Relaxed structures: Fm-3m TiN(100) on P63/m Ba4Ta2O9(0001)

14 cells of TiN(100) on 4 of Ba4Ta2O9(0001), with [011] along [11-20]; the film is strained by +1.4% and +0.4% in the plane and −0.1% along its normal. The learned potential PET-MAD placed the film on the substrate, for up to three pairs of terminations. DFT then relaxed up to 6 Å on each side of the interface, with the rest of the substrate held and the rest of the film rigid, and the same atoms of each slab alone.

The interface (48 Ba, 84 N, 108 O, 24 Ta and 84 Ti atoms), relaxed in r2SCAN+rVV10:
348
Lattice="6.0695 0 0 0 21.0252 0 0 0 50.4" pbc="T T F"
Ba 0.036 10.47 6.595
Ba 0.036 20.983 6.595
O 2.014 10.033 7.911
O 2.014 20.545 7.911
O 5.711 1.758 8.08
O 1.551 4.026 8.131
O 2.607 7.179 8.107
O 4.799 9.132 8.073
O 5.711 12.27 8.08
O 1.551 14.538 8.131
O 2.607 17.692 8.107
O 4.799 19.645 8.073
O 4.758 4.54 8.162
O 4.758 15.053 8.162
Ba 0.042 6.808 8.426
Ba 0.042 17.32 8.426
Ba 3.032 1.915 8.553
Ba 3.032 12.427 8.553
Ta 6.051 3.471 8.936
Ta 3.088 8.76 8.915
Ta 6.051 13.984 8.936
Ta 3.088 19.273 8.915
Ba 3.043 5.264 10.253
Ba 3.043 15.777 10.253
O 1.175 2.469 10.444
O 0.258 5 10.416
O 4.215 7.766 10.41
O 1.602 8.309 10.379
O 3.35 10.291 10.413
O 1.175 12.982 10.444
O 0.258 15.513 10.416
O 4.215 18.278 10.41
O 1.602 18.821 10.379
O 3.35 20.804 10.413
Ba 6.066 0.001 10.51
O 4.607 2.931 10.456
Ba 6.066 10.513 10.51
O 4.607 13.444 10.456
Ta 0 3.504 11.906
Ta 3.035 8.761 11.906
Ta 0 14.017 11.906
Ta 3.035 19.273 11.906
Ba 3.035 1.752 12.354
Ba 0 7.008 12.354
Ba 3.035 12.265 12.354
Ba 0 17.521 12.354
O 5.654 1.862 12.751
O 1.63 3.966 12.751
O 4.855 4.685 12.751
O 2.619 7.118 12.751
O 4.665 9.222 12.751
O 1.82 9.941 12.751
O 5.654 12.374 12.751
O 1.63 14.478 12.751
O 4.855 15.198 12.751
O 2.619 17.631 12.751
O 4.665 19.734 12.751
O 1.82 20.454 12.751
Ba 0 0 14.525
Ba 3.035 5.256 14.525
Ba 0 10.513 14.525
Ba 3.035 15.769 14.525
O 4.249 0.571 16.299
O 1.405 1.291 16.299
O 3.45 3.394 16.299
O 1.214 5.827 16.299
O 4.439 6.547 16.299
O 0.415 8.651 16.299
O 4.249 11.084 16.299
O 1.405 11.803 16.299
O 3.45 13.907 16.299
O 1.214 16.34 16.299
O 4.439 17.06 16.299
O 0.415 19.163 16.299
Ba 0 3.504 16.695
Ba 3.035 8.761 16.695
Ba 0 14.017 16.695
Ba 3.035 19.273 16.695
Ta 3.035 1.752 17.143
Ta 0 7.008 17.143
Ta 3.035 12.265 17.143
Ta 0 17.521 17.143
Ba 0 0 18.629
O 2.745 0.235 18.629
O 4.494 2.26 18.629
O 1.866 2.762 18.629
Ba 3.035 5.256 18.629
O 5.779 5.491 18.629
O 1.459 7.516 18.629
O 4.9 8.018 18.629
Ba 0 10.513 18.629
O 2.745 10.747 18.629
O 4.494 12.772 18.629
O 1.866 13.275 18.629
Ba 3.035 15.769 18.629
O 5.779 16.004 18.629
O 1.459 18.029 18.629
O 4.9 18.531 18.629
Ta 3.035 1.752 20.115
Ta 0 7.008 20.115
Ta 3.035 12.265 20.115
Ta 0 17.521 20.115
Ba 0 3.504 20.563
Ba 3.035 8.761 20.563
Ba 0 14.017 20.563
Ba 3.035 19.273 20.563
O 4.249 0.571 20.959
O 1.405 1.291 20.959
O 3.45 3.394 20.959
O 1.214 5.827 20.959
O 4.439 6.547 20.959
O 0.415 8.651 20.959
O 4.249 11.084 20.959
O 1.405 11.803 20.959
O 3.45 13.907 20.959
O 1.214 16.34 20.959
O 4.439 17.06 20.959
O 0.415 19.163 20.959
Ba 0 0 22.733
Ba 3.035 5.256 22.733
Ba 0 10.513 22.733
Ba 3.035 15.769 22.733
O 5.654 1.862 24.507
O 1.63 3.966 24.507
O 4.855 4.685 24.507
O 2.619 7.118 24.507
O 4.665 9.222 24.507
O 1.82 9.941 24.507
O 5.654 12.374 24.507
O 1.63 14.478 24.507
O 4.855 15.198 24.507
O 2.619 17.631 24.507
O 4.665 19.734 24.507
O 1.82 20.454 24.507
Ba 3.035 1.752 24.904
Ba 0 7.008 24.904
Ba 3.035 12.265 24.904
Ba 0 17.521 24.904
Ta 3.034 8.764 25.339
Ta 3.034 19.276 25.338
Ta 0.003 3.505 25.36
Ta 0.003 14.014 25.359
Ba 3.03 5.276 26.706
Ba 3.027 15.78 26.688
O 1.157 2.461 26.839
O 0.335 5.022 26.824
O 4.221 7.747 26.82
O 1.578 8.21 26.788
O 3.308 10.26 26.838
O 1.157 12.971 26.821
O 0.337 15.536 26.83
O 4.214 18.266 26.821
O 1.569 18.738 26.787
O 3.305 20.782 26.837
Ba 0.015 0.002 26.94
O 4.644 3.049 26.908
Ba 0.02 10.508 26.948
O 4.639 13.57 26.901
Ta 0.076 3.493 28.339
Ta 3.034 8.739 28.319
Ta 0.074 13.991 28.335
Ta 3.023 19.275 28.315
Ba 0.032 7.223 28.716
Ba 0.014 17.738 28.714
Ba 3.101 1.54 28.821
Ba 3.102 12.03 28.823
O 1.824 3.818 29.079
O 2.672 7.023 29.122
O 1.714 9.787 29.107
O 1.827 14.285 29.073
O 2.652 17.557 29.11
O 1.708 20.323 29.109
O 4.577 9.297 29.186
O 5.63 12.456 29.221
O 4.568 19.823 29.186
O 5.621 1.988 29.27
O 5.187 4.849 29.333
O 5.211 15.336 29.36
Ba 3.163 5.15 30.524
Ba 3.119 15.681 30.474
N 0.607 0.678 33.225
N 3.637 0.677 33.205
N 0.61 3.682 33.232
N 3.638 3.683 33.209
N 0.606 6.675 33.208
N 3.637 6.674 33.211
N 0.605 9.68 33.228
N 3.638 9.681 33.226
N 0.61 12.686 33.235
N 3.637 12.691 33.199
N 0.618 15.69 33.212
N 0.605 18.689 33.212
N 3.638 18.684 33.218
Ti 5.168 2.168 33.343
Ti 5.161 11.183 33.343
N 3.647 15.691 33.254
Ti 2.12 20.199 33.34
Ti 5.155 20.196 33.333
Ti 2.115 2.17 33.371
Ti 2.09 5.18 33.444
Ti 5.183 5.174 33.4
Ti 2.122 8.192 33.357
Ti 5.156 8.194 33.355
Ti 2.118 11.174 33.36
Ti 2.106 14.16 33.411
Ti 5.181 14.174 33.375
Ti 2.109 17.222 33.412
Ti 5.172 17.201 33.391
N 2.124 2.17 35.339
N 5.156 2.17 35.327
N 2.123 8.184 35.335
N 5.156 8.184 35.332
N 2.124 11.182 35.335
N 5.157 11.181 35.328
N 5.16 14.184 35.344
N 5.159 17.196 35.35
N 2.123 20.2 35.325
N 5.157 20.199 35.322
Ti 0.602 0.668 35.371
Ti 3.643 0.67 35.367
Ti 0.601 3.665 35.39
Ti 3.644 3.669 35.376
N 2.12 5.178 35.383
N 5.158 5.179 35.357
Ti 0.602 6.692 35.385
Ti 3.642 6.687 35.376
Ti 0.603 9.682 35.376
Ti 3.641 9.683 35.375
Ti 0.602 12.677 35.385
Ti 3.647 12.68 35.376
N 2.124 14.182 35.362
Ti 0.604 15.688 35.388
Ti 3.646 15.688 35.382
N 2.123 17.198 35.362
Ti 0.603 18.708 35.379
Ti 3.644 18.705 35.378
Ti 2.125 2.174 37.434
Ti 5.157 2.172 37.432
Ti 2.125 5.177 37.44
Ti 5.155 5.176 37.437
Ti 2.125 8.182 37.434
Ti 5.156 8.183 37.433
Ti 2.124 11.182 37.434
Ti 5.156 11.184 37.433
Ti 2.125 14.188 37.438
Ti 5.158 14.187 37.435
Ti 2.125 17.194 37.438
Ti 5.158 17.193 37.437
Ti 2.123 20.196 37.431
Ti 5.156 20.197 37.43
N 0.606 0.672 37.476
N 3.64 0.672 37.475
N 0.605 3.673 37.486
N 3.641 3.674 37.482
N 0.605 6.681 37.483
N 3.641 6.681 37.482
N 0.605 9.683 37.479
N 3.641 9.683 37.479
N 0.606 12.684 37.483
N 3.641 12.684 37.479
N 0.607 15.69 37.485
N 3.641 15.69 37.487
N 0.605 18.697 37.48
N 3.641 18.696 37.48
N 2.125 2.173 39.548
N 5.159 2.173 39.548
N 2.125 5.177 39.548
N 5.159 5.177 39.548
N 2.125 8.181 39.548
N 5.159 8.181 39.548
N 2.125 11.184 39.548
N 5.159 11.184 39.548
N 2.125 14.188 39.548
N 5.159 14.188 39.548
N 2.125 17.191 39.548
N 5.159 17.191 39.548
N 2.125 20.195 39.548
N 5.159 20.195 39.548
Ti 0.605 0.672 39.575
Ti 3.639 0.672 39.575
Ti 0.605 3.676 39.575
Ti 3.639 3.676 39.575
Ti 0.605 6.68 39.575
Ti 3.639 6.68 39.575
Ti 0.605 9.683 39.575
Ti 3.639 9.683 39.575
Ti 0.605 12.687 39.575
Ti 3.639 12.687 39.575
Ti 0.605 15.69 39.575
Ti 3.639 15.69 39.575
Ti 0.605 18.694 39.575
Ti 3.639 18.694 39.575
N 0.608 0.671 41.67
N 3.642 0.671 41.67
Ti 2.123 2.173 41.65
Ti 5.158 2.173 41.65
N 0.608 3.675 41.67
N 3.642 3.675 41.67
Ti 2.123 5.176 41.65
Ti 5.158 5.176 41.65
N 0.608 6.678 41.67
N 3.642 6.678 41.67
Ti 2.123 8.18 41.65
Ti 5.158 8.18 41.65
N 0.608 9.682 41.67
N 3.642 9.682 41.67
Ti 2.123 11.183 41.65
Ti 5.158 11.183 41.65
N 0.608 12.685 41.67
N 3.642 12.685 41.67
Ti 2.123 14.187 41.65
Ti 5.158 14.187 41.65
N 0.608 15.689 41.67
N 3.642 15.689 41.67
Ti 2.123 17.191 41.65
Ti 5.158 17.191 41.65
N 0.608 18.693 41.67
N 3.642 18.693 41.67
Ti 2.123 20.194 41.65
Ti 5.158 20.194 41.65
Ti 0.608 0.67 43.642
Ti 3.643 0.67 43.642
Ti 0.608 3.674 43.642
Ti 3.643 3.674 43.642
Ti 0.608 6.678 43.642
Ti 3.643 6.678 43.642
Ti 0.608 9.681 43.642
Ti 3.643 9.681 43.642
Ti 0.608 12.685 43.642
Ti 3.643 12.685 43.642
Ti 0.608 15.688 43.642
Ti 3.643 15.688 43.642
Ti 0.608 18.692 43.642
Ti 3.643 18.692 43.642
N 2.127 2.174 43.816
N 5.162 2.174 43.816
N 2.127 5.178 43.816
N 5.162 5.178 43.816
N 2.127 8.181 43.816
N 5.162 8.181 43.816
N 2.127 11.185 43.816
N 5.162 11.185 43.816
N 2.127 14.188 43.816
N 5.162 14.188 43.816
N 2.127 17.192 43.816
N 5.162 17.192 43.816
N 2.127 20.196 43.816
N 5.162 20.196 43.816

The strained slab of Fm-3m TiN(100) alone (84 N and 84 Ti atoms), relaxed in r2SCAN+rVV10:
168
Lattice="6.0695 0 0 0 21.0252 0 0 0 24" pbc="T T F"
N 0.606 0.674 6.706
N 3.641 0.674 6.706
N 0.606 3.678 6.707
N 3.641 3.678 6.707
N 0.606 6.681 6.706
N 3.641 6.681 6.706
N 0.606 9.685 6.706
N 3.641 9.685 6.706
N 0.606 12.688 6.707
N 3.641 12.688 6.707
N 0.606 15.692 6.706
N 3.641 15.692 6.706
N 0.606 18.696 6.707
N 3.641 18.695 6.707
Ti 2.123 2.175 6.87
Ti 5.158 2.176 6.87
Ti 2.123 5.179 6.87
Ti 5.158 5.179 6.87
Ti 2.123 8.183 6.87
Ti 5.158 8.183 6.87
Ti 2.123 11.187 6.87
Ti 5.158 11.186 6.87
Ti 2.123 14.19 6.87
Ti 5.158 14.19 6.87
Ti 2.123 17.194 6.87
Ti 5.158 17.193 6.87
Ti 2.123 20.198 6.87
Ti 5.158 20.198 6.87
N 2.123 2.176 8.836
N 5.158 2.176 8.836
N 2.123 5.179 8.837
N 5.158 5.179 8.836
N 2.123 8.183 8.836
N 5.158 8.183 8.836
N 2.123 11.187 8.836
N 5.158 11.187 8.836
N 2.123 14.19 8.836
N 5.158 14.191 8.836
N 2.123 17.194 8.836
N 5.158 17.194 8.836
N 2.123 20.197 8.836
N 5.158 20.198 8.836
Ti 0.606 0.674 8.875
Ti 3.641 0.674 8.875
Ti 0.606 3.678 8.875
Ti 3.641 3.678 8.875
Ti 0.606 6.681 8.875
Ti 3.64 6.681 8.875
Ti 0.606 9.685 8.875
Ti 3.641 9.685 8.875
Ti 0.606 12.688 8.875
Ti 3.641 12.689 8.875
Ti 0.606 15.692 8.875
Ti 3.641 15.692 8.875
Ti 0.606 18.696 8.875
Ti 3.641 18.696 8.875
Ti 2.123 2.176 10.926
Ti 5.158 2.176 10.926
Ti 2.123 5.18 10.926
Ti 5.158 5.18 10.926
Ti 2.124 8.183 10.926
Ti 5.158 8.183 10.926
Ti 2.123 11.187 10.926
Ti 5.158 11.187 10.926
Ti 2.124 14.19 10.926
Ti 5.158 14.19 10.926
Ti 2.123 17.194 10.926
Ti 5.158 17.194 10.926
Ti 2.123 20.198 10.926
Ti 5.158 20.198 10.926
N 0.606 0.674 10.976
N 3.641 0.674 10.976
N 0.606 3.678 10.976
N 3.641 3.678 10.976
N 0.606 6.681 10.976
N 3.641 6.681 10.976
N 0.606 9.685 10.976
N 3.641 9.685 10.976
N 0.606 12.689 10.976
N 3.641 12.688 10.976
N 0.606 15.692 10.976
N 3.641 15.692 10.976
N 0.606 18.696 10.976
N 3.641 18.696 10.976
N 2.125 2.176 13.042
N 5.16 2.176 13.042
N 2.125 5.179 13.042
N 5.16 5.179 13.042
N 2.125 8.183 13.042
N 5.16 8.183 13.042
N 2.125 11.187 13.042
N 5.16 11.187 13.042
N 2.125 14.19 13.042
N 5.16 14.19 13.042
N 2.125 17.194 13.042
N 5.16 17.194 13.042
N 2.125 20.198 13.042
N 5.16 20.198 13.042
Ti 0.605 0.675 13.07
Ti 3.639 0.675 13.07
Ti 0.605 3.679 13.07
Ti 3.639 3.679 13.07
Ti 0.605 6.682 13.07
Ti 3.639 6.682 13.07
Ti 0.605 9.686 13.07
Ti 3.639 9.686 13.07
Ti 0.605 12.689 13.07
Ti 3.639 12.689 13.07
Ti 0.605 15.693 13.07
Ti 3.639 15.693 13.07
Ti 0.605 18.697 13.07
Ti 3.639 18.697 13.07
Ti 2.123 2.175 15.144
Ti 5.158 2.175 15.144
Ti 2.123 5.179 15.144
Ti 5.158 5.179 15.144
Ti 2.123 8.182 15.144
Ti 5.158 8.182 15.144
Ti 2.123 11.186 15.144
Ti 5.158 11.186 15.144
Ti 2.123 14.19 15.144
Ti 5.158 14.19 15.144
Ti 2.123 17.193 15.144
Ti 5.158 17.193 15.144
Ti 2.123 20.197 15.144
Ti 5.158 20.197 15.144
N 0.608 0.674 15.164
N 3.643 0.674 15.164
N 0.608 3.677 15.164
N 3.643 3.677 15.164
N 0.608 6.681 15.164
N 3.643 6.681 15.164
N 0.608 9.684 15.164
N 3.643 9.684 15.164
N 0.608 12.688 15.164
N 3.643 12.688 15.164
N 0.608 15.692 15.164
N 3.643 15.692 15.164
N 0.608 18.695 15.164
N 3.643 18.695 15.164
Ti 0.608 0.673 17.136
Ti 3.643 0.673 17.136
Ti 0.608 3.676 17.136
Ti 3.643 3.676 17.136
Ti 0.608 6.68 17.136
Ti 3.643 6.68 17.136
Ti 0.608 9.684 17.136
Ti 3.643 9.684 17.136
Ti 0.608 12.687 17.136
Ti 3.643 12.687 17.136
Ti 0.608 15.691 17.136
Ti 3.643 15.691 17.136
Ti 0.608 18.695 17.136
Ti 3.643 18.695 17.136
N 2.127 2.177 17.31
N 5.162 2.177 17.31
N 2.127 5.18 17.31
N 5.162 5.18 17.31
N 2.127 8.184 17.31
N 5.162 8.184 17.31
N 2.127 11.188 17.31
N 5.162 11.188 17.31
N 2.127 14.191 17.31
N 5.162 14.191 17.31
N 2.127 17.195 17.31
N 5.162 17.195 17.31
N 2.127 20.198 17.31
N 5.162 20.198 17.31
